Relaxed structures from a DFT study of CCF adsorbed on Ir(111)

They can include metastable forms and reference structures, such as a clean host or a free molecule. Learned potentials proposed many of the starting structures, and made any amorphous part.

A slab (C2FIr96), relaxed in rev-vdW-DF2 with the first 64 atoms held:
99
Lattice="10.9144 0 0 -5.4572 9.4522 0 0 0 27.5" pbc="T T F"
Ir 1.364 0.788 6
Ir 4.093 0.788 6
Ir 6.822 0.788 6
Ir 9.55 0.788 6
Ir 0 3.151 6
Ir 2.729 3.151 6
Ir 5.457 3.151 6
Ir 8.186 3.151 6
Ir -1.364 5.514 6
Ir 1.364 5.514 6
Ir 4.093 5.514 6
Ir 6.822 5.514 6
Ir -2.729 7.877 6
Ir 0 7.877 6
Ir 2.729 7.877 6
Ir 5.457 7.877 6
Ir 0 0 8.228
Ir 2.729 0 8.228
Ir 5.457 0 8.228
Ir 8.186 0 8.228
Ir -1.364 2.363 8.228
Ir 1.364 2.363 8.228
Ir 4.093 2.363 8.228
Ir 6.822 2.363 8.228
Ir -2.729 4.726 8.228
Ir 0 4.726 8.228
Ir 2.729 4.726 8.228
Ir 5.457 4.726 8.228
Ir -4.093 7.089 8.228
Ir -1.364 7.089 8.228
Ir 1.364 7.089 8.228
Ir 4.093 7.089 8.228
Ir 0 1.575 10.456
Ir 2.729 1.575 10.456
Ir 5.457 1.575 10.456
Ir 8.186 1.575 10.456
Ir -1.364 3.938 10.456
Ir 1.364 3.938 10.456
Ir 4.093 3.938 10.456
Ir 6.822 3.938 10.456
Ir -2.729 6.301 10.456
Ir 0 6.301 10.456
Ir 2.729 6.301 10.456
Ir 5.457 6.301 10.456
Ir -4.093 8.665 10.456
Ir -1.364 8.665 10.456
Ir 1.364 8.665 10.456
Ir 4.093 8.665 10.456
Ir 1.364 0.788 12.684
Ir 4.093 0.788 12.684
Ir 6.822 0.788 12.684
Ir 9.55 0.788 12.684
Ir 0 3.151 12.684
Ir 2.729 3.151 12.684
Ir 5.457 3.151 12.684
Ir 8.186 3.151 12.684
Ir -1.364 5.514 12.684
Ir 1.364 5.514 12.684
Ir 4.093 5.514 12.684
Ir 6.822 5.514 12.684
Ir -2.729 7.877 12.684
Ir 0 7.877 12.684
Ir 2.729 7.877 12.684
Ir 5.457 7.877 12.684
Ir 5.462 0 14.903
Ir 1.373 2.357 14.893
Ir 4.109 2.366 14.895
Ir 6.841 2.381 14.923
Ir 9.552 2.357 14.899
Ir -2.721 4.731 14.874
Ir 0.006 4.731 14.9
Ir 2.737 4.723 14.904
Ir 5.486 4.721 14.916
Ir -1.36 7.081 14.908
Ir 1.346 7.071 14.913
Ir 4.088 7.074 14.899
Ir 6.82 7.088 14.891
Ir -2.723 9.45 14.893
Ir 2.72 9.442 14.895
Ir 5.451 9.441 14.894
Ir 0.03 1.519 17.085
Ir 8.196 1.505 17.078
Ir 2.757 1.573 17.078
Ir 5.488 1.589 17.087
Ir -1.219 3.805 17.092
Ir 1.433 3.904 17.085
Ir 4.138 3.931 17.088
Ir 2.709 6.285 17.087
Ir 5.426 6.318 17.073
Ir -2.759 6.425 17.114
Ir 1.358 8.636 17.084
Ir 4.092 8.644 17.077
Ir -4.097 8.678 17.075
Ir -1.346 8.72 17.083
Ir 6.857 3.937 17.233
Ir -0.022 6.264 17.254
C -2.525 4.736 18.29
C -1.5 5.693 18.678
F -1.343 6.089 19.951

A slab (C2FIr96), relaxed in rev-vdW-DF2 with the first 64 atoms held:
99
Lattice="10.9144 0 0 -5.4572 9.4522 0 0 0 27.5" pbc="T T F"
Ir 1.364 0.788 6
Ir 4.093 0.788 6
Ir 6.822 0.788 6
Ir 9.55 0.788 6
Ir 0 3.151 6
Ir 2.729 3.151 6
Ir 5.457 3.151 6
Ir 8.186 3.151 6
Ir -1.364 5.514 6
Ir 1.364 5.514 6
Ir 4.093 5.514 6
Ir 6.822 5.514 6
Ir -2.729 7.877 6
Ir 0 7.877 6
Ir 2.729 7.877 6
Ir 5.457 7.877 6
Ir 0 0 8.228
Ir 2.729 0 8.228
Ir 5.457 0 8.228
Ir 8.186 0 8.228
Ir -1.364 2.363 8.228
Ir 1.364 2.363 8.228
Ir 4.093 2.363 8.228
Ir 6.822 2.363 8.228
Ir -2.729 4.726 8.228
Ir 0 4.726 8.228
Ir 2.729 4.726 8.228
Ir 5.457 4.726 8.228
Ir -4.093 7.089 8.228
Ir -1.364 7.089 8.228
Ir 1.364 7.089 8.228
Ir 4.093 7.089 8.228
Ir 0 1.575 10.456
Ir 2.729 1.575 10.456
Ir 5.457 1.575 10.456
Ir 8.186 1.575 10.456
Ir -1.364 3.938 10.456
Ir 1.364 3.938 10.456
Ir 4.093 3.938 10.456
Ir 6.822 3.938 10.456
Ir -2.729 6.301 10.456
Ir 0 6.301 10.456
Ir 2.729 6.301 10.456
Ir 5.457 6.301 10.456
Ir -4.093 8.665 10.456
Ir -1.364 8.665 10.456
Ir 1.364 8.665 10.456
Ir 4.093 8.665 10.456
Ir 1.364 0.788 12.684
Ir 4.093 0.788 12.684
Ir 6.822 0.788 12.684
Ir 9.55 0.788 12.684
Ir 0 3.151 12.684
Ir 2.729 3.151 12.684
Ir 5.457 3.151 12.684
Ir 8.186 3.151 12.684
Ir -1.364 5.514 12.684
Ir 1.364 5.514 12.684
Ir 4.093 5.514 12.684
Ir 6.822 5.514 12.684
Ir -2.729 7.877 12.684
Ir 0 7.877 12.684
Ir 2.729 7.877 12.684
Ir 5.457 7.877 12.684
Ir -1.362 2.374 14.894
Ir 1.365 2.367 14.906
Ir 4.097 2.356 14.891
Ir 6.819 2.364 14.899
Ir -2.712 4.741 14.916
Ir 0.009 4.745 14.913
Ir 2.732 4.724 14.893
Ir 5.465 4.726 14.891
Ir -4.081 7.09 14.902
Ir -1.361 7.087 14.889
Ir 1.353 7.072 14.913
Ir 4.09 7.087 14.906
Ir -5.449 9.448 14.896
Ir -2.723 9.441 14.902
Ir -0.005 9.43 14.916
Ir 2.721 9.445 14.893
Ir -0.001 1.575 17.078
Ir 2.742 1.578 17.081
Ir 5.467 1.575 17.08
Ir 8.192 1.572 17.08
Ir -1.354 3.895 17.075
Ir 1.398 3.907 17.083
Ir 4.111 3.928 17.078
Ir 6.827 3.93 17.08
Ir 2.773 6.288 17.083
Ir 5.461 6.289 17.081
Ir -4.137 8.69 17.073
Ir 1.407 8.678 17.074
Ir 4.093 8.666 17.078
Ir -2.795 6.276 17.172
Ir -1.376 8.734 17.173
Ir 0.117 6.234 17.299
C -1.577 7.211 18.446
C -0.488 6.583 19.067
F -0.177 6.403 20.32

A slab (C2FIr96), relaxed in rev-vdW-DF2 with the first 64 atoms held:
99
Lattice="10.9144 0 0 -5.4572 9.4522 0 0 0 27.5" pbc="T T F"
Ir 1.364 0.788 6
Ir 4.093 0.788 6
Ir 6.822 0.788 6
Ir 9.55 0.788 6
Ir 0 3.151 6
Ir 2.729 3.151 6
Ir 5.457 3.151 6
Ir 8.186 3.151 6
Ir -1.364 5.514 6
Ir 1.364 5.514 6
Ir 4.093 5.514 6
Ir 6.822 5.514 6
Ir -2.729 7.877 6
Ir 0 7.877 6
Ir 2.729 7.877 6
Ir 5.457 7.877 6
Ir 0 0 8.228
Ir 2.729 0 8.228
Ir 5.457 0 8.228
Ir 8.186 0 8.228
Ir -1.364 2.363 8.228
Ir 1.364 2.363 8.228
Ir 4.093 2.363 8.228
Ir 6.822 2.363 8.228
Ir -2.729 4.726 8.228
Ir 0 4.726 8.228
Ir 2.729 4.726 8.228
Ir 5.457 4.726 8.228
Ir -4.093 7.089 8.228
Ir -1.364 7.089 8.228
Ir 1.364 7.089 8.228
Ir 4.093 7.089 8.228
Ir 0 1.575 10.456
Ir 2.729 1.575 10.456
Ir 5.457 1.575 10.456
Ir 8.186 1.575 10.456
Ir -1.364 3.938 10.456
Ir 1.364 3.938 10.456
Ir 4.093 3.938 10.456
Ir 6.822 3.938 10.456
Ir -2.729 6.301 10.456
Ir 0 6.301 10.456
Ir 2.729 6.301 10.456
Ir 5.457 6.301 10.456
Ir -4.093 8.665 10.456
Ir -1.364 8.665 10.456
Ir 1.364 8.665 10.456
Ir 4.093 8.665 10.456
Ir 1.364 0.788 12.684
Ir 4.093 0.788 12.684
Ir 6.822 0.788 12.684
Ir 9.55 0.788 12.684
Ir 0 3.151 12.684
Ir 2.729 3.151 12.684
Ir 5.457 3.151 12.684
Ir 8.186 3.151 12.684
Ir -1.364 5.514 12.684
Ir 1.364 5.514 12.684
Ir 4.093 5.514 12.684
Ir 6.822 5.514 12.684
Ir -2.729 7.877 12.684
Ir 0 7.877 12.684
Ir 2.729 7.877 12.684
Ir 5.457 7.877 12.684
Ir 2.731 0.002 14.899
Ir 9.556 2.35 14.899
Ir 1.369 2.36 14.896
Ir 4.096 2.363 14.897
Ir 6.828 2.354 14.9
Ir -2.725 4.725 14.888
Ir 0.01 4.726 14.9
Ir 2.738 4.735 14.897
Ir 5.457 4.73 14.901
Ir -4.095 7.092 14.898
Ir -1.357 7.089 14.898
Ir 1.381 7.094 14.905
Ir 4.09 7.096 14.914
Ir 2.733 9.436 14.912
Ir 5.446 9.438 14.923
Ir 0.009 9.45 14.897
Ir 0.028 1.59 17.076
Ir 2.745 1.579 17.078
Ir 5.473 1.569 17.077
Ir 8.192 1.625 17.081
Ir -1.347 3.928 17.079
Ir 1.39 3.937 17.078
Ir 4.103 3.938 17.074
Ir 6.835 3.93 17.077
Ir -2.715 6.294 17.079
Ir -0.04 6.27 17.078
Ir 5.519 6.261 17.085
Ir -4.045 8.664 17.08
Ir -1.346 8.664 17.077
Ir 2.718 6.237 17.181
Ir 1.305 8.676 17.193
Ir 4.223 8.713 17.313
C 2.55 7.767 18.463
C 3.637 8.383 19.088
F 3.963 8.567 20.334

A slab (C2FIr96), relaxed in rev-vdW-DF2 with the first 64 atoms held:
99
Lattice="10.9144 0 0 -5.4572 9.4522 0 0 0 27.5" pbc="T T F"
Ir 1.364 0.788 6
Ir 4.093 0.788 6
Ir 6.822 0.788 6
Ir 9.55 0.788 6
Ir 0 3.151 6
Ir 2.729 3.151 6
Ir 5.457 3.151 6
Ir 8.186 3.151 6
Ir -1.364 5.514 6
Ir 1.364 5.514 6
Ir 4.093 5.514 6
Ir 6.822 5.514 6
Ir -2.729 7.877 6
Ir 0 7.877 6
Ir 2.729 7.877 6
Ir 5.457 7.877 6
Ir 0 0 8.228
Ir 2.729 0 8.228
Ir 5.457 0 8.228
Ir 8.186 0 8.228
Ir -1.364 2.363 8.228
Ir 1.364 2.363 8.228
Ir 4.093 2.363 8.228
Ir 6.822 2.363 8.228
Ir -2.729 4.726 8.228
Ir 0 4.726 8.228
Ir 2.729 4.726 8.228
Ir 5.457 4.726 8.228
Ir -4.093 7.089 8.228
Ir -1.364 7.089 8.228
Ir 1.364 7.089 8.228
Ir 4.093 7.089 8.228
Ir 0 1.575 10.456
Ir 2.729 1.575 10.456
Ir 5.457 1.575 10.456
Ir 8.186 1.575 10.456
Ir -1.364 3.938 10.456
Ir 1.364 3.938 10.456
Ir 4.093 3.938 10.456
Ir 6.822 3.938 10.456
Ir -2.729 6.301 10.456
Ir 0 6.301 10.456
Ir 2.729 6.301 10.456
Ir 5.457 6.301 10.456
Ir -4.093 8.665 10.456
Ir -1.364 8.665 10.456
Ir 1.364 8.665 10.456
Ir 4.093 8.665 10.456
Ir 1.364 0.788 12.684
Ir 4.093 0.788 12.684
Ir 6.822 0.788 12.684
Ir 9.55 0.788 12.684
Ir 0 3.151 12.684
Ir 2.729 3.151 12.684
Ir 5.457 3.151 12.684
Ir 8.186 3.151 12.684
Ir -1.364 5.514 12.684
Ir 1.364 5.514 12.684
Ir 4.093 5.514 12.684
Ir 6.822 5.514 12.684
Ir -2.729 7.877 12.684
Ir 0 7.877 12.684
Ir 2.729 7.877 12.684
Ir 5.457 7.877 12.684
Ir -1.353 2.378 14.919
Ir 1.369 2.361 14.895
Ir 4.102 2.358 14.889
Ir 6.839 2.363 14.901
Ir -2.712 4.732 14.906
Ir 0.001 4.726 14.896
Ir 2.733 4.723 14.895
Ir 5.47 4.723 14.899
Ir -4.077 7.08 14.906
Ir -1.361 7.072 14.906
Ir 1.357 7.072 14.919
Ir 4.097 7.088 14.897
Ir -5.454 9.449 14.897
Ir -2.719 9.443 14.899
Ir 0.009 9.437 14.901
Ir 2.734 9.449 14.897
Ir 0.026 1.545 17.077
Ir 2.755 1.556 17.076
Ir 5.486 1.559 17.08
Ir 8.208 1.572 17.081
Ir 1.454 3.887 17.083
Ir 4.123 3.925 17.076
Ir 6.803 3.9 17.08
Ir 2.767 6.294 17.077
Ir 5.456 6.298 17.076
Ir 1.378 8.648 17.081
Ir -4.09 8.667 17.076
Ir -1.34 8.699 17.08
Ir 4.101 8.66 17.077
Ir -1.307 3.869 17.224
Ir 0.089 6.287 17.224
Ir -2.823 6.356 17.192
C -1.618 5.66 18.484
C -0.453 4.988 18.789
F 0.109 4.663 19.947

A slab (C2FIr96), relaxed in rev-vdW-DF2 with the first 64 atoms held:
99
Lattice="10.9144 0 0 -5.4572 9.4522 0 0 0 27.5" pbc="T T F"
Ir 1.364 0.788 6
Ir 4.093 0.788 6
Ir 6.822 0.788 6
Ir 9.55 0.788 6
Ir 0 3.151 6
Ir 2.729 3.151 6
Ir 5.457 3.151 6
Ir 8.186 3.151 6
Ir -1.364 5.514 6
Ir 1.364 5.514 6
Ir 4.093 5.514 6
Ir 6.822 5.514 6
Ir -2.729 7.877 6
Ir 0 7.877 6
Ir 2.729 7.877 6
Ir 5.457 7.877 6
Ir 0 0 8.228
Ir 2.729 0 8.228
Ir 5.457 0 8.228
Ir 8.186 0 8.228
Ir -1.364 2.363 8.228
Ir 1.364 2.363 8.228
Ir 4.093 2.363 8.228
Ir 6.822 2.363 8.228
Ir -2.729 4.726 8.228
Ir 0 4.726 8.228
Ir 2.729 4.726 8.228
Ir 5.457 4.726 8.228
Ir -4.093 7.089 8.228
Ir -1.364 7.089 8.228
Ir 1.364 7.089 8.228
Ir 4.093 7.089 8.228
Ir 0 1.575 10.456
Ir 2.729 1.575 10.456
Ir 5.457 1.575 10.456
Ir 8.186 1.575 10.456
Ir -1.364 3.938 10.456
Ir 1.364 3.938 10.456
Ir 4.093 3.938 10.456
Ir 6.822 3.938 10.456
Ir -2.729 6.301 10.456
Ir 0 6.301 10.456
Ir 2.729 6.301 10.456
Ir 5.457 6.301 10.456
Ir -4.093 8.665 10.456
Ir -1.364 8.665 10.456
Ir 1.364 8.665 10.456
Ir 4.093 8.665 10.456
Ir 1.364 0.788 12.684
Ir 4.093 0.788 12.684
Ir 6.822 0.788 12.684
Ir 9.55 0.788 12.684
Ir 0 3.151 12.684
Ir 2.729 3.151 12.684
Ir 5.457 3.151 12.684
Ir 8.186 3.151 12.684
Ir -1.364 5.514 12.684
Ir 1.364 5.514 12.684
Ir 4.093 5.514 12.684
Ir 6.822 5.514 12.684
Ir -2.729 7.877 12.684
Ir 0 7.877 12.684
Ir 2.729 7.877 12.684
Ir 5.457 7.877 12.684
Ir 0.001 0.001 14.897
Ir 8.189 0.002 14.894
Ir -1.359 2.38 14.909
Ir 1.365 2.369 14.898
Ir 4.096 2.367 14.89
Ir 6.83 2.372 14.898
Ir -2.713 4.733 14.907
Ir -0.004 4.73 14.905
Ir 2.727 4.732 14.899
Ir 5.467 4.733 14.9
Ir -4.077 7.087 14.914
Ir -1.362 7.08 14.897
Ir 1.352 7.08 14.916
Ir 4.094 7.093 14.901
Ir 0.004 9.448 14.897
Ir -2.725 9.451 14.894
Ir 0.014 1.559 17.074
Ir 2.739 1.583 17.076
Ir 5.478 1.58 17.077
Ir 8.196 1.565 17.072
Ir 1.425 3.922 17.085
Ir 4.107 3.945 17.079
Ir 6.786 3.927 17.08
Ir 2.738 6.304 17.081
Ir 5.47 6.304 17.082
Ir -4.097 8.683 17.077
Ir -1.358 8.739 17.076
Ir 1.387 8.676 17.076
Ir 4.099 8.665 17.078
Ir -1.343 3.823 17.183
Ir -2.76 6.365 17.236
Ir 0.048 6.354 17.222
C -1.362 5.199 18.493
C -1.349 6.546 18.785
F -1.345 7.204 19.938
